Relaxed structures from a DFT study of interstitial H in amorphous Ga2O3

They can include metastable forms and reference structures, such as a clean host or a free molecule. Learned potentials proposed many of the starting structures, and made any amorphous part.

A periodic cell (Ga72HO108, charge +1), relaxed in HSE06:
181
Lattice="12.9476 0 0 0 12.9476 0 0 0 12.9476" pbc="T T T"
Ga 2.138 1.155 0.122
O 0.335 8.749 0.093
O 10.515 0.44 0.316
O 2.691 7.057 0.331
Ga 2.204 8.822 0.42
O 5.978 11.576 0.392
Ga 9.2 4.765 0.504
Ga 6.457 5.883 0.524
O 4.261 9.622 0.517
Ga 12.342 10.312 0.47
O 0.263 4.055 0.634
O 0.364 1.208 0.715
Ga 7.02 2.503 0.886
O 10.387 3.435 0.89
Ga 6.253 9.694 0.851
O 7.466 4.386 1.042
O 8.184 9.606 0.961
O 3.733 3.832 1.1
Ga 3.347 11.144 1.174
Ga 3.602 5.686 1.441
O 5.59 1.415 1.466
Ga 10.05 1.762 1.529
O 9.452 6.335 1.461
Ga 11.223 6.955 1.532
O 6.76 7.408 1.532
O 10.454 8.635 1.638
O 2.686 1.494 1.873
Ga 8.551 7.957 1.911
O 2.043 10.014 1.877
Ga 5.686 12.597 1.916
O 8.328 1.851 2.212
Ga 0.469 4.819 2.238
O 12.037 10.776 2.238
Ga 4.241 2.524 2.289
Ga 0.163 1.703 2.448
O 2.165 5.485 2.618
O 3.999 12.117 2.601
O 5.023 5.964 2.707
O 5.992 9.665 2.688
O 11.299 1.464 2.861
O 12.272 6.207 2.856
Ga 5.425 7.865 3.012
O 3.579 8.013 3.088
Ga 10.633 9.791 3.069
O 6.978 12.215 3.148
O 5.789 3.295 3.201
O 0.925 0.275 3.358
O 0.317 3.302 3.39
Ga 2.822 0.437 3.534
Ga 7.787 0.844 3.615
Ga 0.045 11.63 3.581
O 8.27 8.468 3.706
Ga 2.446 9.387 3.726
O 9.259 10.869 3.696
Ga 6.111 4.956 3.803
Ga 7.394 10.326 3.787
O 3.839 1.945 4.028
Ga 2.596 6.639 3.972
O 1.325 7.942 4.171
O 11.369 8.577 4.212
O 7.749 5.641 4.252
O 10.147 3.704 4.41
O 1.389 10.742 4.419
Ga 10.643 1.978 4.518
Ga 12.689 7.135 4.495
O 9.352 0.671 4.641
O 5.784 7.618 4.836
O 11.633 11.907 4.775
O 6.909 1.642 5.026
Ga 5.294 2.593 5.021
Ga 7.682 7.356 5.096
Ga 0.129 3.626 5.202
O 0.608 5.459 5.227
Ga 9.114 4.85 5.283
O 3.532 9.779 5.325
Ga 9.775 11.732 5.3
O 2.745 0.033 5.431
O 6.566 10.166 5.449
O 5.578 4.455 5.546
O 3.177 5.899 5.49
O 12.01 1.636 5.824
O 9.564 6.738 5.76
Ga 10.584 8.341 5.875
Ga 2.374 11.201 5.973
O 1.681 3.137 6.131
Ga 5.072 8.979 6.064
O 8.073 12.242 6.176
Ga 8.171 1.104 6.342
O 12.135 7.43 6.294
O 9.951 9.985 6.291
Ga 12.184 12.723 6.353
Ga 2.621 1.567 6.503
Ga 4.683 5.698 6.545
O 4.418 2.032 6.622
O 11.901 4.111 6.607
Ga 1.991 4.984 6.634
O 9.528 2.196 6.931
O 7.475 7.498 6.947
O 0.687 11.836 6.926
O 8.463 4.709 7.024
Ga 6.753 11.266 6.99
O 10.544 12.387 7.135
Ga 12.19 5.871 7.237
O 4.701 7.379 7.31
Ga 11.252 2.625 7.424
O 7.177 1.872 7.731
O 3.541 4.745 7.704
O 5.552 9.878 7.724
Ga 9.009 6.434 7.755
O 2.962 11.048 7.788
Ga 9.864 10.865 7.947
O 5.561 12.495 7.917
Ga 5.457 1.399 7.979
O 0.903 5.7 8.01
O 1.903 1.011 8.178
Ga 8.43 3.237 8.19
Ga 7.605 8.861 8.181
O 8.038 10.642 8.293
O 10.8 5.986 8.377
O 9.43 8.259 8.381
Ga 1.641 12.117 8.522
O 12.143 1.73 8.806
Ga 4.526 11.178 8.775
O 10.155 3.349 9.08
Ga 5.113 7.189 9.083
Ga 3.717 3.929 9.311
O 5.502 5.4 9.332
O 4.507 2.215 9.378
O 10.797 10.374 9.439
Ga 0.943 1.903 9.544
O 1.763 3.539 9.476
O 8.622 5.839 9.528
O 6.698 8.027 9.535
O 7.456 3.393 9.828
Ga 0.885 5.154 9.788
Ga 10.411 8.574 9.892
O 0.679 11.339 9.874
Ga 10.658 1.738 10.014
Ga 10.375 5.051 9.955
O 3.188 12.369 10.056
Ga 7.076 5.129 10.223
O 8.917 1.125 10.288
O 11.981 7.936 10.338
O 12.222 4.793 10.545
O 5.23 10.743 10.487
O 4.116 7.735 10.567
Ga 4.131 0.888 10.678
Ga 11.901 11.241 10.655
O 5.977 0.497 10.845
O 11.143 12.925 10.822
Ga 7.218 1.983 10.991
O 3.516 4.645 11.008
O 1.445 6.483 10.955
O 0.939 1.028 11.16
Ga 7.408 7.884 11.204
O 9.064 8.633 11.235
Ga 1.868 11.506 11.354
Ga 4.424 9.37 11.513
Ga 6.422 11.782 11.525
O 11.423 2.427 11.643
Ga 3.254 6.425 11.586
Ga 12.927 7.411 11.737
O 2.534 9.759 11.68
O 8.279 11.567 11.718
O 10.034 4.863 11.797
O 7.271 6.152 11.802
Ga 9.281 0.203 11.888
O 3.441 1.945 11.99
O 6.076 3.106 12.149
O 6.25 8.975 12.088
Ga 12.286 0.655 12.239
O 10.927 10.392 12.22
H 10.72 2.611 12.302
Ga 4.332 3.609 12.321
O 0.126 11.637 12.32
Ga 11.887 4.494 12.403
Ga 9.156 10.053 12.429
O 8.034 1.509 12.603
O 2.754 12.315 12.832
O 4.764 5.767 12.864
O 11.993 6.372 12.942

A periodic cell (Ga72HO108, charge +1), relaxed in r2SCAN:
181
Lattice="12.9476 0 0 0 12.9476 0 0 0 12.9476" pbc="T T T"
Ga 2.138 1.066 0.078
O 12.191 5.967 0.273
O 2.639 7.047 0.284
Ga 1.99 8.755 0.275
O 10.478 0.376 0.418
Ga 6.415 5.836 0.435
O 6.097 11.635 0.406
Ga 9.208 4.862 0.467
O 4.328 9.681 0.545
Ga 12.159 10.05 0.493
O 0.395 0.858 0.747
Ga 6.257 9.772 0.842
Ga 7.018 2.566 0.905
O 8.251 9.511 0.921
O 0.18 3.579 0.974
O 10.407 3.612 1.065
O 3.688 3.874 1.064
O 7.495 4.467 1.079
Ga 3.252 11.075 1.161
O 9.529 6.542 1.26
O 5.538 1.473 1.381
Ga 3.546 5.718 1.423
Ga 10.049 1.857 1.46
Ga 11.342 7.005 1.54
O 6.632 7.323 1.552
H 11.505 12.062 1.645
O 10.987 8.837 1.669
O 2.67 1.53 1.816
Ga 8.364 7.85 1.796
O 1.898 9.925 1.75
Ga 5.581 12.672 1.855
O 11.99 11.283 2.001
O 8.335 1.957 2.209
Ga 0.188 1.943 2.25
Ga 4.214 2.57 2.252
Ga 0.371 4.827 2.319
O 2.077 5.547 2.582
O 3.922 12.112 2.557
O 6.116 9.66 2.691
O 11.332 1.512 2.773
O 4.869 5.976 2.814
O 12.201 6.218 2.983
Ga 5.377 7.884 3.005
O 5.812 3.31 3.132
O 3.548 8.085 3.056
O 6.861 12.392 3.161
Ga 10.18 9.407 3.288
O 0.872 0.515 3.414
Ga 2.753 0.5 3.505
O 0.31 3.359 3.518
Ga 0.011 11.851 3.528
Ga 7.795 0.979 3.616
O 8.596 8.305 3.571
Ga 2.354 9.411 3.659
O 9.123 10.877 3.728
Ga 6.111 4.974 3.76
Ga 7.226 10.645 3.821
Ga 2.607 6.668 3.942
O 3.837 1.983 3.992
O 7.769 5.633 4.224
O 1.302 7.955 4.183
O 1.391 10.87 4.252
O 10.12 3.661 4.405
O 11.356 8.617 4.395
Ga 10.723 1.96 4.46
O 9.363 0.698 4.629
Ga 12.662 7.176 4.595
O 5.892 7.71 4.785
O 11.604 11.954 4.753
O 6.941 1.743 5.049
Ga 5.284 2.617 5.006
Ga 7.779 7.348 5.052
Ga 0.124 3.581 5.297
Ga 9.116 4.805 5.297
O 3.493 9.786 5.267
Ga 9.767 11.758 5.307
O 2.773 0.052 5.403
O 0.547 5.487 5.377
O 5.581 4.47 5.507
O 3.165 5.909 5.467
O 6.502 10.271 5.456
O 12.026 1.63 5.846
O 9.618 6.7 5.768
Ga 2.375 11.222 5.9
Ga 5.06 9.028 6.05
Ga 10.61 8.339 6.125
O 1.712 3.143 6.183
O 8.062 12.275 6.176
O 9.918 10.024 6.288
Ga 12.197 12.727 6.345
Ga 8.192 1.141 6.36
O 12.21 7.496 6.438
Ga 2.635 1.559 6.509
Ga 4.692 5.711 6.508
O 4.435 2.04 6.613
O 11.87 4.07 6.643
Ga 2.007 4.994 6.655
O 7.506 7.509 6.896
O 0.694 11.776 6.854
O 9.556 2.173 7.01
O 8.445 4.684 7.039
Ga 6.769 11.303 7.052
Ga 12.255 5.826 7.213
O 4.703 7.407 7.248
O 10.573 12.388 7.167
Ga 11.269 2.6 7.507
O 3.573 4.771 7.699
Ga 9.051 6.378 7.732
O 5.562 9.897 7.728
O 2.99 11.032 7.726
O 7.206 1.884 7.766
Ga 5.486 1.421 7.976
Ga 9.927 10.859 7.978
O 5.58 12.515 7.959
O 0.927 5.626 8.079
Ga 7.652 8.858 8.133
O 1.899 0.956 8.152
O 9.543 8.264 8.229
Ga 8.508 3.23 8.253
O 10.842 5.958 8.334
O 8.087 10.639 8.324
Ga 1.644 12.06 8.461
Ga 4.509 11.201 8.798
O 12.162 1.698 8.877
Ga 5.105 7.209 9.032
O 10.231 3.451 9.131
Ga 3.754 3.926 9.291
O 5.531 5.426 9.302
O 4.533 2.225 9.371
O 10.952 10.234 9.403
O 1.819 3.427 9.493
O 8.664 5.974 9.545
O 6.689 8.048 9.466
Ga 0.967 1.801 9.57
O 7.479 3.434 9.835
Ga 0.917 5.006 9.828
O 0.693 11.315 9.819
Ga 10.377 8.503 9.867
O 3.245 12.338 10.007
Ga 10.523 5.296 10.07
Ga 10.704 1.923 10.154
Ga 7.129 5.177 10.171
O 8.971 1.207 10.322
O 4.135 7.749 10.542
O 5.265 10.738 10.508
Ga 4.146 0.877 10.65
O 12.311 4.759 10.741
O 11.373 7.252 10.652
Ga 11.928 11.198 10.701
O 6.004 0.555 10.857
O 1.437 6.455 10.894
O 11.134 12.865 10.883
Ga 7.267 2.038 11.019
O 3.521 4.652 10.982
Ga 7.358 7.892 11.144
O 8.94 8.752 11.053
O 1.026 0.865 11.172
Ga 1.827 11.475 11.34
Ga 3.251 6.44 11.543
Ga 4.434 9.374 11.546
Ga 6.428 11.833 11.507
O 11.581 2.345 11.725
O 2.539 9.716 11.665
O 8.279 11.621 11.682
O 9.999 4.756 11.783
O 7.291 6.171 11.783
Ga 12.793 6.96 11.766
Ga 9.33 0.236 11.896
O 3.446 1.926 11.969
O 6.251 8.946 12.12
Ga 12.279 0.661 12.231
O 6.093 3.196 12.17
O 10.85 10.31 12.16
Ga 4.309 3.586 12.297
Ga 9.083 10.073 12.33
O 0.13 11.339 12.285
O 8.065 1.571 12.639
Ga 11.758 4.033 12.574
O 2.805 12.259 12.777
O 4.719 5.825 12.853
O 0.17 8.51 12.885

A periodic cell (Ga72HO108, charge +1), relaxed in HSE06:
181
Lattice="12.9476 0 0 0 12.9476 0 0 0 12.9476" pbc="T T T"
Ga 2.139 1.057 0.08
O 12.176 5.977 0.265
O 2.674 7.049 0.279
Ga 1.998 8.744 0.278
O 10.479 0.402 0.413
Ga 6.42 5.835 0.414
O 6.105 11.647 0.403
Ga 9.207 4.868 0.464
O 4.348 9.697 0.537
Ga 12.162 10.036 0.487
O 0.392 0.886 0.735
Ga 6.268 9.789 0.835
Ga 7.023 2.561 0.888
O 8.255 9.501 0.913
O 0.161 3.595 0.994
O 7.494 4.462 1.047
O 10.396 3.613 1.052
O 3.686 3.865 1.068
Ga 3.257 11.071 1.156
O 9.526 6.54 1.268
O 5.556 1.483 1.41
Ga 3.551 5.707 1.425
Ga 10.043 1.866 1.464
Ga 11.339 6.997 1.547
O 6.63 7.305 1.551
H 11.53 12.053 1.629
O 10.99 8.829 1.676
O 2.686 1.519 1.809
Ga 8.355 7.845 1.792
O 1.925 9.91 1.752
Ga 5.585 12.677 1.854
O 12.009 11.278 1.987
O 8.328 1.954 2.204
Ga 0.172 1.946 2.251
Ga 4.217 2.568 2.259
Ga 0.384 4.823 2.344
O 3.927 12.114 2.543
O 2.085 5.555 2.589
O 6.143 9.654 2.681
O 11.322 1.532 2.777
O 4.854 5.986 2.832
O 12.214 6.218 2.983
Ga 5.385 7.891 3.004
O 3.562 8.093 3.075
O 5.784 3.331 3.165
O 6.866 12.394 3.154
Ga 10.175 9.388 3.292
O 0.872 0.502 3.386
Ga 2.751 0.5 3.495
O 0.317 3.35 3.529
Ga 0.011 11.843 3.523
Ga 7.791 0.983 3.614
O 8.607 8.28 3.565
Ga 2.354 9.404 3.669
O 9.117 10.854 3.744
Ga 6.081 4.988 3.797
Ga 7.218 10.655 3.825
O 3.836 1.97 3.99
Ga 2.642 6.663 3.95
O 7.747 5.631 4.246
O 1.323 7.937 4.193
O 1.381 10.859 4.253
O 10.107 3.655 4.428
O 11.361 8.605 4.391
Ga 10.71 1.959 4.465
O 9.354 0.696 4.626
Ga 12.678 7.174 4.593
O 11.6 11.958 4.741
O 5.906 7.733 4.78
O 6.931 1.735 5.046
Ga 5.277 2.617 5.008
Ga 7.777 7.35 5.053
Ga 0.126 3.569 5.307
Ga 9.105 4.811 5.299
O 3.485 9.792 5.273
Ga 9.764 11.753 5.31
O 2.748 0.052 5.394
O 0.543 5.474 5.387
O 5.564 4.47 5.538
O 3.17 5.903 5.486
O 6.487 10.287 5.453
O 12.014 1.625 5.844
O 9.621 6.698 5.769
Ga 2.366 11.223 5.899
Ga 10.622 8.331 6.117
Ga 5.054 9.037 6.051
O 1.711 3.135 6.189
O 8.061 12.275 6.178
O 9.941 10.015 6.29
Ga 12.191 12.723 6.332
Ga 8.179 1.139 6.359
O 12.215 7.485 6.429
Ga 2.627 1.548 6.507
O 4.426 2.021 6.608
O 11.88 4.057 6.65
Ga 4.681 5.696 6.561
Ga 2.001 4.989 6.653
O 7.529 7.52 6.894
O 0.687 11.782 6.851
O 9.542 2.163 7.02
O 8.451 4.686 7.042
Ga 6.766 11.3 7.053
Ga 12.258 5.819 7.206
O 4.706 7.413 7.245
O 10.574 12.377 7.152
Ga 11.251 2.599 7.504
O 3.55 4.753 7.723
Ga 9.067 6.376 7.728
O 5.544 9.912 7.721
O 2.985 11.049 7.723
O 7.192 1.892 7.759
Ga 5.479 1.415 7.971
Ga 9.939 10.855 7.973
O 5.586 12.514 7.964
O 0.923 5.619 8.079
Ga 7.695 8.853 8.134
O 1.879 0.955 8.153
O 9.565 8.265 8.235
Ga 8.496 3.231 8.25
O 10.85 5.953 8.328
O 8.099 10.634 8.304
Ga 1.637 12.057 8.459
Ga 4.507 11.205 8.793
O 12.137 1.707 8.879
Ga 5.127 7.244 9.026
O 10.217 3.459 9.125
O 5.574 5.477 9.243
Ga 3.671 3.865 9.291
O 4.504 2.2 9.359
O 10.952 10.249 9.411
O 1.779 3.422 9.52
O 8.678 5.986 9.539
O 6.701 8.095 9.465
Ga 0.937 1.789 9.568
O 7.475 3.442 9.837
Ga 0.899 5.02 9.828
O 0.694 11.318 9.821
Ga 10.389 8.517 9.872
O 3.244 12.331 10.011
Ga 7.134 5.195 10.138
Ga 10.521 5.305 10.068
Ga 10.691 1.947 10.155
O 8.976 1.214 10.327
O 4.151 7.748 10.547
O 5.262 10.746 10.512
O 11.399 7.271 10.635
Ga 4.144 0.865 10.654
O 12.302 4.778 10.743
Ga 11.933 11.208 10.713
O 6.003 0.556 10.855
O 1.446 6.441 10.908
O 11.138 12.87 10.9
Ga 7.264 2.042 11.016
O 3.559 4.646 10.96
Ga 7.365 7.905 11.138
O 8.952 8.752 11.058
O 1.009 0.872 11.169
Ga 1.827 11.452 11.34
Ga 3.269 6.431 11.535
Ga 4.445 9.376 11.549
Ga 6.433 11.837 11.503
O 11.576 2.372 11.714
O 2.552 9.706 11.675
O 8.282 11.625 11.689
O 10 4.779 11.784
O 7.273 6.183 11.758
Ga 12.794 6.96 11.766
Ga 9.334 0.241 11.896
O 3.44 1.919 11.965
O 6.263 8.955 12.12
Ga 12.274 0.702 12.223
O 6.083 3.17 12.173
O 10.851 10.312 12.168
Ga 4.308 3.581 12.3
Ga 9.086 10.075 12.329
O 0.14 11.304 12.279
O 8.063 1.567 12.629
Ga 11.751 4.053 12.58
O 2.791 12.251 12.775
O 4.72 5.789 12.853
O 0.182 8.497 12.895

A periodic cell (Ga72HO108, charge +1), relaxed in r2SCAN:
181
Lattice="12.9476 0 0 0 12.9476 0 0 0 12.9476" pbc="T T T"
O 10.47 0.488 0.346
O 12.208 5.926 0.307
O 2.665 7.04 0.294
Ga 2.035 8.757 0.327
O 6.017 11.606 0.406
Ga 9.155 4.871 0.504
Ga 6.416 5.894 0.515
O 4.29 9.651 0.522
Ga 12.163 10.019 0.503
O 0.275 0.681 0.765
Ga 6.987 2.541 0.924
Ga 6.231 9.729 0.866
O 0.165 3.468 0.966
O 3.673 3.862 1.034
O 8.214 9.596 0.999
H 0.257 12.687 1.001
O 10.387 3.635 1.076
O 7.449 4.45 1.116
Ga 3.296 11.094 1.158
O 5.501 1.424 1.382
Ga 3.563 5.706 1.409
O 9.468 6.491 1.416
Ga 10.07 1.878 1.504
O 10.803 8.742 1.502
Ga 11.284 6.945 1.568
O 6.697 7.411 1.553
O 2.473 1.604 1.734
O 1.958 9.951 1.787
Ga 8.454 7.957 1.927
Ga 5.646 12.627 1.913
O 8.333 1.912 2.21
Ga 4.145 2.524 2.192
O 12.046 10.877 2.216
Ga 0.281 1.934 2.3
Ga 0.383 4.786 2.269
O 2.083 5.521 2.556
O 3.916 12.157 2.552
O 4.96 5.963 2.704
O 5.993 9.684 2.709
O 11.386 1.555 2.786
O 12.214 6.164 2.964
Ga 5.388 7.876 3.013
Ga 10.673 9.84 3.045
O 5.753 3.281 3.103
O 3.548 8.037 3.054
O 6.955 12.255 3.145
O 0.89 0.396 3.334
Ga 2.75 0.426 3.549
O 0.377 3.359 3.534
Ga 7.834 0.862 3.602
Ga 0.026 11.739 3.569
Ga 6.129 4.937 3.717
O 8.292 8.48 3.704
Ga 2.41 9.408 3.682
O 9.27 10.9 3.679
Ga 7.405 10.366 3.785
O 3.796 1.927 3.919
Ga 2.56 6.654 3.926
O 1.293 7.972 4.146
O 7.755 5.638 4.215
O 11.325 8.572 4.179
O 1.441 10.846 4.325
O 10.144 3.683 4.425
Ga 10.748 1.979 4.47
Ga 12.67 7.159 4.534
O 9.403 0.707 4.635
O 5.776 7.618 4.831
O 11.641 11.925 4.801
Ga 5.277 2.585 4.935
O 6.93 1.689 4.988
Ga 7.684 7.348 5.089
Ga 0.14 3.637 5.3
Ga 9.114 4.837 5.285
O 3.525 9.786 5.298
Ga 9.782 11.747 5.321
O 2.736 0.061 5.446
O 0.578 5.516 5.354
O 3.161 5.919 5.441
O 6.585 10.185 5.45
O 5.565 4.453 5.458
O 9.562 6.735 5.736
O 12.035 1.631 5.871
Ga 10.553 8.351 5.858
Ga 2.384 11.211 5.957
Ga 5.08 9.011 6.057
O 8.077 12.289 6.142
O 1.71 3.175 6.204
Ga 8.2 1.16 6.325
O 12.132 7.51 6.321
O 9.923 9.994 6.269
Ga 4.71 5.746 6.433
Ga 12.197 12.722 6.397
Ga 2.616 1.587 6.538
O 4.427 2.036 6.55
O 11.883 4.117 6.644
Ga 2.019 5.032 6.67
O 7.472 7.504 6.939
O 0.709 11.8 6.923
O 9.561 2.181 7.02
O 8.46 4.73 7.033
Ga 6.796 11.297 6.997
Ga 12.23 5.894 7.204
O 10.571 12.338 7.186
O 4.697 7.4 7.273
Ga 11.276 2.636 7.49
O 7.196 1.93 7.702
O 3.602 4.813 7.674
O 5.591 9.896 7.727
Ga 9.034 6.446 7.753
O 2.996 11.03 7.77
Ga 5.489 1.43 7.912
O 5.583 12.519 7.906
Ga 9.936 10.779 7.982
O 0.914 5.705 8.06
O 1.905 1.002 8.201
Ga 8.495 3.269 8.225
Ga 7.585 8.884 8.171
O 10.834 6.036 8.342
O 9.438 8.305 8.348
O 8.082 10.662 8.306
Ga 1.681 12.103 8.518
Ga 4.547 11.201 8.784
O 12.158 1.745 8.884
Ga 5.101 7.171 9.045
O 10.216 3.502 9.112
O 4.547 2.253 9.312
Ga 3.823 3.993 9.275
O 1.819 3.497 9.444
O 5.517 5.39 9.365
O 10.966 10.224 9.438
O 6.663 8.033 9.513
Ga 0.957 1.893 9.585
O 8.651 5.964 9.563
O 7.473 3.43 9.819
Ga 0.902 5.058 9.808
Ga 10.341 8.519 9.934
O 0.688 11.407 9.884
O 3.227 12.363 10.02
Ga 10.653 1.963 10.108
Ga 10.506 5.338 10.079
Ga 7.136 5.16 10.231
O 8.949 1.224 10.315
O 4.118 7.741 10.534
O 5.251 10.744 10.504
Ga 4.17 0.906 10.584
O 12.296 4.795 10.729
O 11.356 7.272 10.71
Ga 11.912 11.216 10.738
O 6.005 0.539 10.809
O 11.127 12.886 10.84
O 1.421 6.482 10.905
Ga 7.233 2.04 11.003
O 3.479 4.665 10.975
Ga 7.364 7.88 11.182
O 8.941 8.749 11.166
O 0.976 1.074 11.285
Ga 1.836 11.401 11.375
Ga 3.235 6.448 11.541
Ga 4.44 9.358 11.529
Ga 6.407 11.835 11.529
O 11.519 2.425 11.678
O 2.533 9.678 11.657
O 8.259 11.629 11.71
O 9.98 4.823 11.82
O 7.3 6.162 11.835
Ga 12.79 6.967 11.802
Ga 9.269 0.266 11.898
O 3.513 1.952 11.922
O 6.242 8.951 12.123
Ga 12.151 0.765 12.175
O 6.103 3.199 12.153
O 10.844 10.369 12.191
Ga 4.343 3.65 12.274
O 0.151 11.316 12.348
Ga 9.078 10.101 12.407
O 7.982 1.529 12.632
Ga 11.706 4.073 12.573
O 4.744 5.788 12.827
O 2.751 12.276 12.791
Ga 2.163 1.125 12.902
O 0.206 8.49 12.934

A periodic cell (Ga72HO108, charge +1), relaxed in HSE06:
181
Lattice="12.9476 0 0 0 12.9476 0 0 0 12.9476" pbc="T T T"
O 10.471 0.514 0.34
O 12.194 5.938 0.297
O 2.691 7.044 0.293
Ga 2.032 8.748 0.324
O 6.036 11.621 0.402
Ga 9.163 4.879 0.505
Ga 6.427 5.883 0.488
O 4.307 9.679 0.514
Ga 12.164 10.007 0.502
O 0.272 0.687 0.756
Ga 6.996 2.535 0.908
Ga 6.239 9.752 0.856
O 0.155 3.48 0.986
O 3.675 3.855 1.039
O 8.217 9.569 0.987
H 0.253 12.694 0.983
O 10.384 3.638 1.067
O 7.456 4.443 1.086
Ga 3.29 11.094 1.153
O 5.518 1.433 1.407
Ga 3.567 5.696 1.413
O 9.468 6.496 1.424
Ga 10.069 1.887 1.508
O 10.831 8.74 1.5
Ga 11.286 6.942 1.572
O 6.686 7.37 1.568
O 2.476 1.602 1.726
O 1.971 9.939 1.783
Ga 8.427 7.941 1.933
Ga 5.649 12.629 1.912
O 8.332 1.905 2.204
Ga 4.149 2.521 2.197
O 12.05 10.87 2.216
Ga 0.274 1.935 2.299
Ga 0.394 4.78 2.296
O 3.917 12.163 2.535
O 2.086 5.53 2.56
O 6.018 9.675 2.693
O 11.381 1.573 2.791
O 4.913 5.974 2.751
O 12.225 6.163 2.961
Ga 5.388 7.882 3.012
Ga 10.681 9.832 3.039
O 5.731 3.301 3.129
O 3.554 8.06 3.065
O 6.959 12.256 3.138
O 0.893 0.386 3.309
Ga 2.748 0.426 3.539
O 0.38 3.349 3.546
Ga 7.834 0.861 3.599
Ga 0.026 11.737 3.563
Ga 6.092 4.953 3.749
O 8.29 8.473 3.703
Ga 2.403 9.406 3.692
O 9.275 10.883 3.685
Ga 7.408 10.365 3.786
O 3.8 1.913 3.914
Ga 2.599 6.657 3.923
O 7.729 5.638 4.232
O 1.311 7.955 4.156
O 11.332 8.562 4.17
O 1.435 10.843 4.325
O 10.126 3.675 4.447
Ga 10.739 1.977 4.475
Ga 12.685 7.153 4.53
O 9.399 0.705 4.632
O 5.78 7.643 4.828
O 11.643 11.928 4.794
Ga 5.275 2.582 4.936
O 6.926 1.682 4.983
Ga 7.677 7.351 5.09
Ga 0.144 3.626 5.311
Ga 9.097 4.842 5.282
O 3.517 9.793 5.306
Ga 9.785 11.74 5.323
O 2.715 0.064 5.438
O 0.568 5.503 5.367
O 6.579 10.198 5.444
O 5.547 4.453 5.485
O 3.153 5.922 5.455
O 9.557 6.734 5.73
Ga 10.557 8.341 5.84
O 12.025 1.624 5.873
Ga 2.377 11.216 5.958
Ga 5.076 9.021 6.056
O 8.082 12.29 6.143
O 1.711 3.169 6.211
Ga 8.195 1.158 6.322
O 12.128 7.496 6.307
O 9.942 9.983 6.266
Ga 12.195 12.714 6.391
Ga 2.612 1.58 6.54
O 4.422 2.017 6.544
Ga 4.689 5.735 6.465
O 11.889 4.103 6.65
Ga 2.007 5.031 6.671
O 7.487 7.51 6.937
O 0.71 11.806 6.926
O 9.554 2.169 7.033
O 8.462 4.73 7.032
Ga 6.8 11.296 6.994
Ga 12.227 5.885 7.195
O 10.576 12.32 7.176
O 4.705 7.399 7.276
Ga 11.265 2.63 7.489
O 7.188 1.937 7.691
O 3.579 4.809 7.691
Ga 9.04 6.446 7.747
O 5.587 9.905 7.719
O 2.998 11.045 7.768
Ga 5.488 1.428 7.907
O 5.593 12.519 7.908
Ga 9.945 10.765 7.975
O 0.903 5.698 8.062
O 1.892 1.002 8.204
Ga 8.49 3.27 8.221
Ga 7.599 8.879 8.17
O 10.833 6.032 8.333
O 8.091 10.653 8.287
O 9.444 8.306 8.353
Ga 1.682 12.103 8.523
Ga 4.552 11.207 8.782
O 12.148 1.762 8.893
Ga 5.106 7.181 9.048
O 10.207 3.51 9.108
O 4.536 2.245 9.302
Ga 3.793 3.974 9.28
O 5.523 5.405 9.348
O 10.967 10.232 9.443
O 1.809 3.5 9.468
O 6.664 8.049 9.51
Ga 0.947 1.894 9.587
O 8.655 5.966 9.553
O 7.471 3.432 9.818
Ga 0.893 5.065 9.808
Ga 10.345 8.528 9.934
O 0.693 11.412 9.89
O 3.238 12.363 10.017
Ga 10.649 1.99 10.113
Ga 10.505 5.347 10.076
Ga 7.136 5.168 10.204
O 8.961 1.234 10.324
O 4.125 7.739 10.543
O 5.255 10.747 10.507
Ga 4.175 0.903 10.581
O 12.291 4.811 10.729
O 11.367 7.282 10.692
Ga 11.913 11.221 10.748
O 6.009 0.541 10.803
O 1.425 6.47 10.915
O 11.135 12.889 10.855
Ga 7.235 2.042 11.001
O 3.503 4.663 10.976
Ga 7.366 7.889 11.175
O 8.944 8.751 11.164
O 0.972 1.09 11.287
Ga 1.83 11.384 11.381
Ga 3.241 6.443 11.542
Ga 4.448 9.36 11.532
Ga 6.416 11.841 11.523
O 11.521 2.447 11.675
O 2.543 9.674 11.666
O 8.265 11.631 11.716
O 9.982 4.842 11.822
O 7.288 6.169 11.809
Ga 12.786 6.967 11.794
Ga 9.276 0.269 11.897
O 3.517 1.943 11.92
O 6.244 8.944 12.129
Ga 12.149 0.792 12.172
O 6.097 3.181 12.157
O 10.844 10.368 12.195
Ga 4.342 3.64 12.281
O 0.153 11.296 12.348
Ga 9.082 10.098 12.406
O 7.98 1.521 12.622
Ga 11.703 4.091 12.577
O 4.747 5.768 12.841
O 2.737 12.27 12.787
Ga 2.164 1.12 12.899
O 0.214 8.485 12.923
